Relaxed structures from a DFT study of Ta(NtBu)(NEt2)3 adsorbed on bare monoclinic ZrO2(-111)

They can include metastable forms and reference structures, such as a clean host or a free molecule. Learned potentials proposed many of the starting structures, and made any amorphous part.

A slab (16 C, 39 H, 4 N, 96 O, 1 Ta and 48 Zr atoms), relaxed in r2SCAN+rVV10 with the first 48 atoms held:
204
Lattice="14.6517 0 0 -6.0015 12.1076 0 0 0 33" pbc="T T F"
O -1.788 4.795 5
O 5.537 4.795 5
O -4.789 10.849 5
O 2.537 10.849 5
O 6.438 1.033 5.446
O 13.764 1.033 5.446
O 3.437 7.087 5.446
O 10.763 7.087 5.446
O 1.095 4.27 5.537
O 8.421 4.27 5.537
O -1.905 10.323 5.537
O 5.421 10.323 5.537
O 4.434 2.459 5.926
O 11.76 2.459 5.926
Zr -0.92 3.26 5.899
Zr 6.406 3.26 5.899
O 1.433 8.513 5.926
O 8.759 8.513 5.926
Zr -3.921 9.314 5.899
Zr 3.405 9.314 5.899
O 2.578 0.838 6.142
O 9.904 0.838 6.142
O -0.423 6.892 6.142
O 6.903 6.892 6.142
Zr 4.62 0.305 6.155
Zr 11.946 0.305 6.155
Zr 1.619 6.359 6.155
Zr 8.945 6.359 6.155
Zr 0.686 0.006 6.428
Zr 8.012 0.006 6.428
Zr 2.505 2.974 6.431
Zr 9.831 2.974 6.431
Zr -2.315 6.06 6.428
Zr 5.011 6.06 6.428
Zr -0.496 9.028 6.431
Zr 6.83 9.028 6.431
O 3.152 4.931 6.948
O 10.478 4.931 6.948
O 0.152 10.984 6.948
O 7.478 10.984 6.948
O 0.656 2.231 7.149
O 7.982 2.231 7.149
O -2.344 8.285 7.149
O 4.982 8.285 7.149
O -1.347 4.38 7.498
O 5.979 4.38 7.498
O -4.348 10.434 7.498
O 2.978 10.434 7.498
O 4.765 0.639 8.135
O 12.066 0.627 8.135
O 1.745 6.704 8.138
O 9.086 6.71 8.137
O 2.874 2.844 8.511
O 10.205 2.85 8.506
O -0.109 8.906 8.517
O 7.206 8.912 8.517
O 0.365 0.136 8.731
O 7.686 0.127 8.744
O -2.632 6.204 8.732
O 4.692 6.199 8.747
Zr 10.145 5.043 9.045
Zr 7.153 11.091 9.047
Zr 2.821 5.054 9.069
Zr -0.164 11.073 9.052
O 0.904 4.301 9.212
O 8.229 4.316 9.175
O -2.095 10.367 9.18
O 5.232 10.368 9.237
Zr 0.917 2.112 9.28
Zr 8.241 2.114 9.278
Zr -2.075 8.177 9.286
Zr 5.253 8.176 9.332
Zr -1.066 4.816 9.507
Zr 6.258 4.814 9.51
Zr 3.251 10.841 9.524
Zr -4.059 10.863 9.51
O -1.067 2.627 9.565
O 6.285 2.606 9.616
O -4.047 8.666 9.627
O 3.279 8.672 9.618
Zr 4.352 1.884 9.74
Zr 11.686 1.906 9.735
Zr 1.372 7.918 9.796
Zr 8.675 7.946 9.759
O 2.501 0.728 10.066
O 9.81 0.714 10.079
O -0.513 6.798 10.097
O 6.826 6.786 10.067
O 4.315 4.05 10.267
O 11.614 4.098 10.275
O 1.297 10.116 10.339
O 8.629 10.126 10.293
O 12.799 0.261 10.65
O 5.413 0.217 10.661
O 2.379 6.278 10.655
O 9.726 6.281 10.673
O 1.109 2.462 11.31
O 8.57 2.59 11.284
O -1.764 8.639 11.303
O 5.55 8.597 11.357
O -0.829 4.679 11.634
O 6.539 4.705 11.662
O -3.792 10.75 11.657
O 3.53 10.698 11.718
O 11.365 2.048 11.807
O 4.017 1.995 11.852
O 1.082 8.039 11.937
O 8.332 8.048 11.874
Zr 9.489 0.9 12.327
Zr 4.669 3.945 12.343
Zr 2.172 0.856 12.374
Zr 11.978 3.974 12.355
O 4.554 6.078 12.376
Zr -0.838 6.916 12.362
Zr 6.433 6.922 12.358
Zr 1.668 9.996 12.434
Zr 9.011 9.997 12.363
O 7.61 0.04 12.611
Zr 5.572 0.575 12.629
Zr 12.938 0.63 12.619
O -2.738 6.118 12.617
O 0.294 0.006 12.699
O 2.684 4.418 12.681
Zr 9.859 6.635 12.653
Zr 2.554 6.54 12.765
Zr 0.739 3.651 12.88
Zr 8.097 3.683 12.89
O 10.065 4.5 12.908
Zr -2.221 9.728 12.903
O -0.24 10.526 12.906
O 7.079 10.476 12.881
Zr 5.111 9.868 12.967
O 6.146 2.617 13.18
O 5.125 12.046 13.191
O -1.262 2.669 13.276
O 0.672 5.83 13.347
O -4.243 8.713 13.274
O 8.032 5.916 13.385
O -2.248 11.951 13.364
O 3.091 8.723 13.492
O 1.648 2.138 13.803
O 8.981 2.141 13.784
O -1.366 8.184 13.801
O 5.688 8.028 13.912
H 3.633 3.24 14.476
H 5.27 5.406 14.469
H 7.515 11.786 14.855
N 3.355 6.113 15.004
H 10.288 0.174 15.197
C 4.494 5.187 15.217
C 4.217 3.678 15.295
N 4.847 10.233 15.257
H 0.568 10.256 15.302
H 2.969 11.14 15.258
H 5.169 3.154 15.377
H 1.935 4.607 15.421
Ta 3.945 8.223 15.502
H 6.827 9.601 15.476
H 1.361 6.244 15.618
H -0.067 7.835 15.7
C 3.965 11.347 15.66
H 12.214 0.48 15.776
C 2.212 5.602 15.805
H 6.717 7.118 15.785
C 6.893 11.737 15.754
C 6.184 10.381 15.885
H 3.626 3.43 16.175
H 4.98 5.445 16.159
N 2.455 8.657 16.399
C 0.695 10.371 16.382
H 1.372 11.199 16.581
H 7.59 11.861 16.585
C 6.556 7.3 16.848
C 0.099 8.006 16.764
H -0.284 10.626 16.796
N 5.154 7.715 17.034
C 1.196 9.056 16.998
H 6.088 10.162 16.952
H 7.226 8.129 17.115
H -0.841 8.374 17.183
C 3.875 11.57 17.163
C 2.434 5.492 17.31
H 8.012 5.799 17.328
H 0.339 7.068 17.261
H 9.101 0.199 17.385
H 6.357 5.213 17.499
H 3.322 4.916 17.575
C 7.006 6.078 17.649
H 4.811 11.961 17.565
H 3.638 10.642 17.68
H 1.573 4.994 17.763
H 2.535 6.479 17.754
C 4.79 7.792 18.452
H 3.749 8.099 18.502
C 1.347 9.235 18.518
H 7.046 6.275 18.721
H 2.101 9.98 18.769
H 4.847 6.792 18.903
H 0.395 9.557 18.946
H 5.514 9.783 18.944
H 1.62 8.289 18.989
H 6.689 8.508 19.281
C 5.626 8.755 19.291
H 5.289 8.715 20.329

A slab (16 C, 39 H, 4 N, 96 O, 1 Ta and 48 Zr atoms), relaxed in r2SCAN+rVV10 with the first 48 atoms held:
204
Lattice="14.6517 0 0 -6.0015 12.1076 0 0 0 33" pbc="T T F"
O -1.788 4.795 5
O 5.537 4.795 5
O -4.789 10.849 5
O 2.537 10.849 5
O 6.438 1.033 5.446
O 13.764 1.033 5.446
O 3.437 7.087 5.446
O 10.763 7.087 5.446
O 1.095 4.27 5.537
O 8.421 4.27 5.537
O -1.905 10.323 5.537
O 5.421 10.323 5.537
O 4.434 2.459 5.926
O 11.76 2.459 5.926
Zr -0.92 3.26 5.899
Zr 6.406 3.26 5.899
O 1.433 8.513 5.926
O 8.759 8.513 5.926
Zr -3.921 9.314 5.899
Zr 3.405 9.314 5.899
O 2.578 0.838 6.142
O 9.904 0.838 6.142
O -0.423 6.892 6.142
O 6.903 6.892 6.142
Zr 4.62 0.305 6.155
Zr 11.946 0.305 6.155
Zr 1.619 6.359 6.155
Zr 8.945 6.359 6.155
Zr 0.686 0.006 6.428
Zr 8.012 0.006 6.428
Zr 2.505 2.974 6.431
Zr 9.831 2.974 6.431
Zr -2.315 6.06 6.428
Zr 5.011 6.06 6.428
Zr -0.496 9.028 6.431
Zr 6.83 9.028 6.431
O 3.152 4.931 6.948
O 10.478 4.931 6.948
O 0.152 10.984 6.948
O 7.478 10.984 6.948
O 0.656 2.231 7.149
O 7.982 2.231 7.149
O -2.344 8.285 7.149
O 4.982 8.285 7.149
O -1.347 4.38 7.498
O 5.979 4.38 7.498
O -4.348 10.434 7.498
O 2.978 10.434 7.498
O 4.743 0.629 8.134
O 12.101 0.647 8.127
O 1.769 6.716 8.138
O 9.074 6.709 8.139
O 10.196 2.848 8.509
O 2.885 2.852 8.505
O -0.12 8.911 8.519
O 7.221 8.904 8.516
O 0.359 0.127 8.746
O 7.688 0.136 8.73
O -2.626 6.204 8.744
O 4.699 6.206 8.736
Zr 2.822 5.04 9.045
Zr -0.173 11.093 9.048
O 0.901 4.318 9.147
Zr 10.147 5.062 9.072
O 5.226 10.363 9.147
Zr 7.163 11.071 9.054
O 8.232 4.308 9.214
O -2.095 10.371 9.242
Zr 0.917 2.115 9.28
Zr 8.243 2.114 9.277
Zr -2.071 8.181 9.332
Zr 5.258 8.182 9.287
Zr -1.063 4.813 9.502
Zr 6.263 4.819 9.512
Zr -4.082 10.841 9.527
Zr 3.271 10.864 9.505
O -1.032 2.596 9.642
O 6.259 2.631 9.56
O -4.044 8.681 9.611
O 3.289 8.661 9.645
Zr 4.367 1.91 9.729
Zr 11.674 1.883 9.726
Zr 1.356 7.947 9.757
Zr 8.704 7.927 9.799
O 9.825 0.729 10.049
O 2.491 0.715 10.071
O -0.494 6.784 10.071
O 6.816 6.805 10.108
O 4.293 4.099 10.28
O 11.647 4.058 10.252
O 1.306 10.125 10.289
O 8.624 10.111 10.34
O 12.669 0.185 10.649
O 5.468 0.26 10.652
O 2.397 6.269 10.676
O 9.725 6.295 10.66
O 8.43 2.46 11.303
O 1.308 2.655 11.266
O 5.619 8.694 11.303
O -1.784 8.583 11.361
O 6.511 4.672 11.639
O 3.54 10.746 11.646
O -0.776 4.696 11.652
O -3.775 10.687 11.742
O 4.047 2.047 11.808
O 11.35 1.998 11.835
O 1.021 8.052 11.873
O 8.428 8.07 11.943
O 0.259 0.109 12.315
Zr 9.509 0.842 12.347
Zr 2.179 0.91 12.292
Zr 11.998 3.946 12.334
Zr -0.871 6.903 12.334
Zr 4.667 3.974 12.358
O -2.747 6.064 12.442
Zr 6.504 6.932 12.362
Zr 1.697 10.001 12.358
Zr 9.005 10.005 12.453
Zr 5.609 0.629 12.624
Zr 12.91 0.601 12.603
O 4.602 6.131 12.588
Zr 2.554 6.64 12.649
O 7.619 0 12.686
O 10.009 4.415 12.664
Zr 9.891 6.563 12.782
Zr 8.088 3.646 12.885
Zr 0.787 3.692 12.885
Zr 5.129 9.743 12.915
O -0.246 10.477 12.876
O 2.765 4.503 12.96
Zr -2.2 9.866 12.977
O 7.16 10.575 13.04
O -1.213 2.639 13.225
O -2.206 12.056 13.229
O 6.066 2.665 13.282
O 8.011 5.858 13.321
O 3.109 8.72 13.267
O 5.089 11.937 13.333
O 0.721 5.914 13.362
O -4.209 8.662 13.545
O 1.614 2.109 13.767
O 8.995 2.1 13.774
O 5.977 8.195 13.807
O -1.574 8.024 13.906
H -4.679 11.447 14.13
H 11.248 4.101 14.532
H -2.096 5.318 14.726
H 0.182 11.773 14.845
N 10.621 6.067 15.006
C 11.598 4.972 15.131
C -4.723 11.233 15.202
H 9.34 3.66 15.335
H 7.794 4.548 15.277
N -2.433 10.191 15.269
H 9.424 10.285 15.378
H 3.096 0.126 15.525
H -0.117 7.594 15.485
Ta -3.153 8.107 15.523
H -0.447 9.594 15.586
H -5.316 12.055 15.607
H 8.742 6.594 15.735
C 8.75 4.446 15.804
C -3.322 11.254 15.768
C -0.387 11.723 15.778
H 4.971 0.489 15.867
H -0.261 5.176 15.879
C 9.461 5.8 15.908
C -1.114 10.381 15.933
H 7.758 9.341 16.071
H 12.644 3.634 16.428
H 1.277 5.816 16.441
C 11.851 4.379 16.514
C -0.312 7.258 16.502
C 0.2 5.824 16.624
H 0.366 11.799 16.566
H 7.496 7.724 16.708
N 10.222 8.476 16.738
H 8.492 4.075 16.799
N -1.738 7.469 16.799
H 10.971 3.873 16.908
H 9.807 5.92 16.934
H -3.374 11.18 16.861
C 7.781 8.74 16.982
H -1.259 10.221 17.007
H -2.481 5.138 17.221
H 0.28 7.894 17.176
H 0.03 5.387 17.609
H 9.185 10.979 17.569
C 9.157 8.788 17.673
H 7.014 9.125 17.659
C -1.981 7.309 18.241
C 9.327 10.184 18.298
H -3.014 6.998 18.385
H 9.053 6.763 18.508
H -1.352 6.5 18.63
H -2.389 9.365 18.74
H -4.337 10.29 18.747
C 9.143 7.794 18.849
H -0.69 8.914 18.95
C -1.719 8.566 19.058
H 8.582 10.32 19.086
H 10.051 7.889 19.448
H 8.291 8.008 19.498
H -1.893 8.371 20.119

A slab (16 C, 39 H, 4 N, 96 O, 1 Ta and 48 Zr atoms), relaxed in r2SCAN+rVV10 with the first 48 atoms held:
204
Lattice="14.6517 0 0 -6.0015 12.1076 0 0 0 33" pbc="T T F"
O -1.788 4.795 5
O 5.537 4.795 5
O -4.789 10.849 5
O 2.537 10.849 5
O 6.438 1.033 5.446
O 13.764 1.033 5.446
O 3.437 7.087 5.446
O 10.763 7.087 5.446
O 1.095 4.27 5.537
O 8.421 4.27 5.537
O -1.905 10.323 5.537
O 5.421 10.323 5.537
O 4.434 2.459 5.926
O 11.76 2.459 5.926
Zr -0.92 3.26 5.899
Zr 6.406 3.26 5.899
O 1.433 8.513 5.926
O 8.759 8.513 5.926
Zr -3.921 9.314 5.899
Zr 3.405 9.314 5.899
O 2.578 0.838 6.142
O 9.904 0.838 6.142
O -0.423 6.892 6.142
O 6.903 6.892 6.142
Zr 4.62 0.305 6.155
Zr 11.946 0.305 6.155
Zr 1.619 6.359 6.155
Zr 8.945 6.359 6.155
Zr 0.686 0.006 6.428
Zr 8.012 0.006 6.428
Zr 2.505 2.974 6.431
Zr 9.831 2.974 6.431
Zr -2.315 6.06 6.428
Zr 5.011 6.06 6.428
Zr -0.496 9.028 6.431
Zr 6.83 9.028 6.431
O 3.152 4.931 6.948
O 10.478 4.931 6.948
O 0.152 10.984 6.948
O 7.478 10.984 6.948
O 0.656 2.231 7.149
O 7.982 2.231 7.149
O -2.344 8.285 7.149
O 4.982 8.285 7.149
O -1.347 4.38 7.498
O 5.979 4.38 7.498
O -4.348 10.434 7.498
O 2.978 10.434 7.498
O 4.758 0.637 8.136
O 12.081 0.655 8.135
O 1.754 6.7 8.139
O 9.063 6.686 8.131
O 10.197 2.846 8.518
O 2.884 2.859 8.507
O -0.113 8.897 8.513
O 7.201 8.909 8.506
O 0.363 0.142 8.732
O 7.702 0.143 8.746
O -2.635 6.192 8.738
O 4.682 6.195 8.737
Zr 2.81 5.037 9.045
Zr -0.166 11.084 9.046
Zr 7.15 11.098 9.037
Zr 10.17 5.025 9.061
O 0.895 4.312 9.207
O -2.083 10.363 9.195
O 5.225 10.37 9.181
Zr 0.924 2.119 9.283
Zr 8.244 2.127 9.336
O 8.238 4.299 9.261
Zr -2.081 8.163 9.286
Zr 5.241 8.171 9.281
Zr -1.095 4.788 9.549
Zr 6.259 4.807 9.514
Zr -4.06 10.865 9.506
Zr 3.263 10.863 9.506
O -1.04 2.608 9.614
O 6.262 2.624 9.588
O -4.046 8.672 9.593
O 3.272 8.669 9.623
Zr 4.354 1.89 9.741
Zr 8.685 7.947 9.735
Zr 11.687 1.925 9.77
Zr 1.347 7.94 9.764
O 2.502 0.728 10.047
O 9.831 0.738 10.095
O -0.509 6.764 10.088
O 6.807 6.789 10.067
O 4.295 4.078 10.29
O 11.617 4.07 10.299
O 1.3 10.129 10.301
O 8.632 10.131 10.277
O 12.744 0.228 10.645
O 9.754 6.312 10.629
O 5.458 0.234 10.66
O 2.4 6.273 10.668
O 1.263 2.566 11.291
O -1.789 8.589 11.302
O 5.556 8.644 11.296
O 8.408 2.431 11.403
O -3.763 10.743 11.639
O -0.84 4.666 11.725
O 6.53 4.695 11.683
O 3.518 10.769 11.657
O 4.022 1.989 11.831
O 8.356 8.053 11.838
O 11.349 2.012 11.869
O 1.025 8.052 11.866
Zr 9.523 0.834 12.322
Zr 4.654 3.947 12.349
Zr 6.484 6.932 12.341
Zr 2.2 0.852 12.352
Zr -0.845 6.888 12.362
Zr 1.685 10.005 12.384
Zr 9.02 10.001 12.353
O 4.585 6.114 12.547
O 0.31 0.018 12.598
Zr 5.579 0.559 12.633
Zr 12.927 0.55 12.61
Zr 11.979 3.914 12.57
O -2.753 6.071 12.613
Zr 2.556 6.633 12.644
Zr 9.874 6.617 12.613
O 9.963 4.472 12.736
O 7.642 0.03 12.812
Zr 0.793 3.64 12.898
O 2.771 4.477 12.946
Zr -2.218 9.712 12.891
Zr 5.123 9.729 12.906
O -0.244 10.505 12.86
O 7.112 10.5 12.925
Zr 8.028 3.723 13.001
O -1.132 2.518 13.137
O 6.07 2.614 13.192
O 0.745 5.894 13.347
O 8.037 5.925 13.34
O -4.231 8.734 13.251
O 3.089 8.717 13.276
O 5.103 11.932 13.314
O -2.23 11.948 13.358
O 1.68 2.098 13.793
O -1.391 8.153 13.807
O 5.949 8.172 13.804
O 9.259 2.173 13.879
H 5.683 5.263 14.716
H 10.965 7.091 14.796
H 9.82 5.687 14.87
H 8.85 0.207 14.993
N 11.699 3.884 15.043
H -0.351 4.39 14.964
H -1.922 5.75 15.159
H 12.759 2.085 15.304
H 7.352 1.609 15.378
H 5.957 2.641 15.42
N 7.807 3.662 15.436
C 10.654 6.202 15.357
H 4.207 11.328 15.479
C 11.841 5.273 15.585
H 0.249 2.883 15.717
H 7.942 5.727 15.741
Ta 9.818 2.97 15.802
C 12.735 3.075 15.755
C -0.503 3.67 15.778
C 5.871 5.233 15.794
C 6.948 2.508 15.854
C 3.43 12.005 15.858
C 7.327 4.9 16.088
H 5.173 4.525 16.244
H 5.635 6.233 16.16
H 2.016 10.434 16.239
H 10.234 6.568 16.291
N 10.065 1.086 16.437
H 12.574 0.036 16.637
H -0.319 4.255 16.68
H 12.01 5.19 16.663
H 12.422 2.951 16.8
C 2.52 11.225 16.803
H 7.475 4.824 17.17
H 5.516 10.842 17.19
H 1.758 11.864 17.248
C 6.8 2.279 17.352
N 10.016 3.753 17.418
C 5.904 11.83 17.443
H 6.148 1.415 17.503
H 3.071 10.741 17.61
C 10.801 0.752 17.659
H 7.754 2.08 17.838
H 6.33 3.126 17.853
H 11.239 1.669 18.038
H 8.947 6.067 18.28
H 10.7 6.34 18.271
H 10.113 0.391 18.436
H 6.496 11.726 18.355
H 12.302 4.457 18.683
C 10.126 4.294 18.751
C 9.887 5.812 18.771
C 11.53 4.038 19.33
H 8.081 3.874 19.36
H 11.724 2.972 19.453
H 9.209 2.542 19.652
C 9.096 3.627 19.674
H 9.844 6.17 19.803
H 11.618 4.508 20.312
H 9.231 3.969 20.703

A slab (16 C, 39 H, 4 N, 96 O, 1 Ta and 48 Zr atoms), relaxed in r2SCAN+rVV10 with the first 48 atoms held:
204
Lattice="14.6517 0 0 -6.0015 12.1076 0 0 0 33" pbc="T T F"
O -1.788 4.795 5
O 5.537 4.795 5
O -4.789 10.849 5
O 2.537 10.849 5
O 6.438 1.033 5.446
O 13.764 1.033 5.446
O 3.437 7.087 5.446
O 10.763 7.087 5.446
O 1.095 4.27 5.537
O 8.421 4.27 5.537
O -1.905 10.323 5.537
O 5.421 10.323 5.537
O 4.434 2.459 5.926
O 11.76 2.459 5.926
Zr -0.92 3.26 5.899
Zr 6.406 3.26 5.899
O 1.433 8.513 5.926
O 8.759 8.513 5.926
Zr -3.921 9.314 5.899
Zr 3.405 9.314 5.899
O 2.578 0.838 6.142
O 9.904 0.838 6.142
O -0.423 6.892 6.142
O 6.903 6.892 6.142
Zr 4.62 0.305 6.155
Zr 11.946 0.305 6.155
Zr 1.619 6.359 6.155
Zr 8.945 6.359 6.155
Zr 0.686 0.006 6.428
Zr 8.012 0.006 6.428
Zr 2.505 2.974 6.431
Zr 9.831 2.974 6.431
Zr -2.315 6.06 6.428
Zr 5.011 6.06 6.428
Zr -0.496 9.028 6.431
Zr 6.83 9.028 6.431
O 3.152 4.931 6.948
O 10.478 4.931 6.948
O 0.152 10.984 6.948
O 7.478 10.984 6.948
O 0.656 2.231 7.149
O 7.982 2.231 7.149
O -2.344 8.285 7.149
O 4.982 8.285 7.149
O -1.347 4.38 7.498
O 5.979 4.38 7.498
O -4.348 10.434 7.498
O 2.978 10.434 7.498
O 12.096 0.65 8.137
O 4.765 0.669 8.142
O 1.749 6.697 8.122
O 9.089 6.705 8.133
O 2.872 2.839 8.521
O 10.221 2.856 8.508
O -0.125 8.913 8.504
O 7.215 8.905 8.51
O 0.383 0.149 8.749
O 7.695 0.147 8.735
O -2.641 6.194 8.731
O 4.685 6.198 8.74
Zr 10.141 5.033 9.043
Zr -0.179 11.112 9.042
Zr 7.156 11.088 9.047
Zr 2.854 5.018 9.06
O 0.905 4.297 9.225
O 8.225 4.31 9.185
O -2.102 10.374 9.159
O 5.236 10.37 9.167
Zr 0.924 2.141 9.341
Zr 8.258 2.126 9.287
Zr -2.082 8.173 9.275
Zr 5.248 8.165 9.288
Zr -1.065 4.806 9.503
Zr -4.062 10.853 9.486
Zr 3.268 10.871 9.509
O -1.049 2.623 9.618
O 6.3 2.603 9.627
Zr 6.231 4.793 9.55
O -4.047 8.669 9.628
O 3.286 8.664 9.626
Zr 1.358 7.952 9.718
Zr 4.377 1.945 9.795
Zr 11.684 1.89 9.75
Zr 8.669 7.942 9.753
O 2.511 0.733 10.091
O 9.834 0.732 10.057
O -0.52 6.788 10.055
O 6.826 6.771 10.071
O 4.301 4.065 10.272
O 11.636 4.077 10.296
O 1.305 10.14 10.276
O 8.634 10.134 10.298
O 2.342 6.273 10.619
O 9.716 6.268 10.647
O 5.402 0.224 10.671
O 12.77 0.224 10.663
O 8.627 2.596 11.295
O -1.717 8.68 11.277
O 5.619 8.655 11.278
O 1.18 2.494 11.422
O 3.564 10.735 11.639
O -3.771 10.764 11.639
O -0.743 4.691 11.694
O 6.542 4.661 11.697
O 11.368 1.998 11.848
O 1.042 8.069 11.825
O 4.034 2.011 11.918
O 8.364 8.06 11.854
Zr 2.243 0.769 12.232
O 4.556 6.167 12.313
Zr -0.813 6.943 12.305
Zr 6.502 6.883 12.348
Zr 1.699 10.007 12.349
Zr 9.529 0.866 12.361
Zr 12.006 3.946 12.363
O -2.714 6.128 12.424
Zr 9.019 10.003 12.373
O 7.638 0.031 12.571
Zr 5.602 0.569 12.64
Zr 12.919 0.571 12.639
Zr 4.736 3.99 12.644
Zr 2.585 6.646 12.577
Zr 9.918 6.643 12.608
O 0.341 0.046 12.702
Zr 8.136 3.665 12.902
O 2.695 4.474 12.868
Zr -2.18 9.72 12.902
Zr 5.126 9.711 12.874
O 7.115 10.512 12.909
Zr 0.723 3.807 12.989
O 10.15 4.486 12.981
O -0.202 10.515 12.968
O 6.231 2.498 13.164
O -1.204 2.598 13.183
O -4.2 8.7 13.229
O 3.106 8.715 13.244
O 0.733 5.949 13.331
O 8.124 5.893 13.298
O 5.094 11.938 13.342
O -2.261 11.922 13.374
O 9.02 2.112 13.804
O -1.375 8.148 13.79
O 5.953 8.144 13.79
O 1.858 2.037 13.948
H -1.702 5.36 14.507
N 5.163 4.643 14.663
H 3.46 5.854 14.668
H -4.553 10.799 14.991
H 7.131 11.886 14.965
H 6.9 3.54 15.057
H 8.453 10.137 15.216
H 12.95 1.532 15.258
H 12.221 3.892 15.255
C 4.35 5.687 15.291
H 4.885 6.644 15.329
C -1.916 4.84 15.444
H 7.407 6.083 15.435
N 0.246 3.687 15.479
H 0.376 6.411 15.547
C 6.239 4.248 15.574
C 13.212 0.578 15.725
Ta 1.22 2.128 15.694
C 9.373 10.44 15.728
H 4.179 2.161 15.835
H -2.595 5.493 15.997
H -2.18 11.825 16.06
N -0.056 0.677 16.174
C -0.619 4.605 16.224
C 7.06 5.383 16.192
H 9.793 9.548 16.197
H 11.183 0.345 16.369
H 5.849 3.635 16.401
C 0.08 5.94 16.483
H 3.138 4.46 16.608
H 5.427 0.151 16.654
H 7.931 4.958 16.698
C 3.787 5.337 16.663
C 12.181 0.249 16.8
C 4.356 0.262 16.842
C 3.966 1.735 16.824
C -5.539 11.538 16.753
H 6.488 5.941 16.934
H 3.195 6.175 17.037
H -0.591 6.619 17.014
N 2.552 1.963 17.141
H 0.967 5.776 17.096
H 6.283 11.338 17.174
H -4.604 11.763 17.271
H -1.488 3.009 17.416
H 4.568 5.133 17.396
H 4.587 2.301 17.526
H 8.414 11.175 17.516
H 12.265 0.936 17.644
C -0.982 3.964 17.568
H -1.862 11.905 17.806
H -1.641 4.619 18.144
H -0.08 3.792 18.16
C 2.233 1.98 18.567
H 1.154 1.82 18.676
H 2.127 4.124 18.859
H 2.717 1.119 19.048
H 3.707 3.438 19.227
C 2.633 3.259 19.29
H 2.367 3.191 20.346

A slab (96 O and 48 Zr atoms), relaxed in r2SCAN+rVV10 with the first 48 atoms held:
144
Lattice="14.6517 0 0 -6.0015 12.1076 0 0 0 26" pbc="T T F"
O -1.788 4.795 5
O 5.537 4.795 5
O -4.789 10.849 5
O 2.537 10.849 5
O 6.438 1.033 5.446
O 13.764 1.033 5.446
O 3.437 7.087 5.446
O 10.763 7.087 5.446
O 1.095 4.27 5.537
O 8.421 4.27 5.537
O -1.905 10.323 5.537
O 5.421 10.323 5.537
O 4.434 2.459 5.926
O 11.76 2.459 5.926
Zr -0.92 3.26 5.899
Zr 6.406 3.26 5.899
O 1.433 8.513 5.926
O 8.759 8.513 5.926
Zr -3.921 9.314 5.899
Zr 3.405 9.314 5.899
O 2.578 0.838 6.142
O 9.904 0.838 6.142
O -0.423 6.892 6.142
O 6.903 6.892 6.142
Zr 4.62 0.305 6.155
Zr 11.946 0.305 6.155
Zr 1.619 6.359 6.155
Zr 8.945 6.359 6.155
Zr 0.686 0.006 6.428
Zr 8.012 0.006 6.428
Zr 2.505 2.974 6.431
Zr 9.831 2.974 6.431
Zr -2.315 6.06 6.428
Zr 5.011 6.06 6.428
Zr -0.496 9.028 6.431
Zr 6.83 9.028 6.431
O 3.152 4.931 6.948
O 10.478 4.931 6.948
O 0.152 10.984 6.948
O 7.478 10.984 6.948
O 0.656 2.231 7.149
O 7.982 2.231 7.149
O -2.344 8.285 7.149
O 4.982 8.285 7.149
O -1.347 4.38 7.498
O 5.979 4.38 7.498
O -4.348 10.434 7.498
O 2.978 10.434 7.498
O 4.755 0.643 8.138
O 12.081 0.643 8.138
O 1.754 6.697 8.138
O 9.08 6.697 8.138
O 2.883 2.854 8.511
O 10.209 2.854 8.511
O -0.118 8.908 8.511
O 7.208 8.908 8.511
O 0.361 0.14 8.739
O 7.687 0.14 8.739
O -2.639 6.194 8.739
O 4.687 6.194 8.739
Zr 2.826 5.037 9.05
Zr 10.152 5.037 9.05
Zr -0.175 11.09 9.05
Zr 7.151 11.09 9.05
O 0.905 4.312 9.198
O 8.231 4.312 9.198
O -2.095 10.366 9.198
O 5.23 10.366 9.198
Zr 0.919 2.117 9.29
Zr 8.245 2.117 9.29
Zr -2.082 8.171 9.29
Zr 5.244 8.171 9.29
Zr -1.066 4.811 9.518
Zr 6.26 4.811 9.518
Zr -4.066 10.864 9.518
Zr 3.26 10.864 9.518
O -1.052 2.615 9.61
O 6.274 2.615 9.609
O -4.053 8.668 9.609
O 3.273 8.668 9.609
Zr 4.353 1.891 9.757
Zr 11.679 1.891 9.757
Zr 1.352 7.945 9.757
Zr 8.678 7.945 9.757
O 2.492 0.734 10.069
O 9.818 0.734 10.069
O -0.508 6.788 10.069
O 6.818 6.788 10.069
O 4.296 4.073 10.296
O 11.622 4.073 10.296
O 1.296 10.126 10.296
O 8.621 10.126 10.296
O 5.423 0.229 10.669
O 12.749 0.229 10.669
O 2.422 6.283 10.669
O 9.748 6.283 10.669
O 1.205 2.551 11.309
O 8.53 2.551 11.309
O -1.796 8.605 11.309
O 5.53 8.605 11.309
O -0.802 4.695 11.659
O 6.524 4.695 11.659
O -3.803 10.749 11.659
O 3.523 10.749 11.659
O 4.027 1.998 11.859
O 11.353 1.998 11.859
O 1.026 8.051 11.859
O 8.352 8.051 11.859
Zr 2.17 0.868 12.378
Zr 9.496 0.867 12.378
Zr 4.675 3.953 12.376
Zr 12 3.953 12.376
Zr -0.831 6.921 12.378
Zr 6.495 6.921 12.378
Zr 1.674 10.006 12.376
Zr 9 10.007 12.376
O 0.276 0.038 12.651
O 7.602 0.037 12.652
Zr 5.561 0.569 12.652
Zr 12.887 0.57 12.652
O -2.725 6.091 12.652
O 4.601 6.091 12.652
Zr 2.561 6.623 12.652
Zr 9.886 6.624 12.652
Zr 0.775 3.667 12.909
Zr 8.101 3.667 12.909
O 2.748 4.47 12.889
O 10.074 4.47 12.889
Zr -2.226 9.721 12.909
Zr 5.1 9.721 12.909
O -0.252 10.524 12.889
O 7.073 10.524 12.889
O -1.241 2.658 13.27
O 6.085 2.658 13.27
O -4.241 8.712 13.27
O 3.085 8.712 13.27
O 0.743 5.895 13.36
O 8.068 5.895 13.36
O -2.258 11.949 13.36
O 5.068 11.949 13.36
O 1.641 2.13 13.807
O 8.967 2.131 13.807
O -1.359 8.184 13.807
O 5.966 8.184 13.807
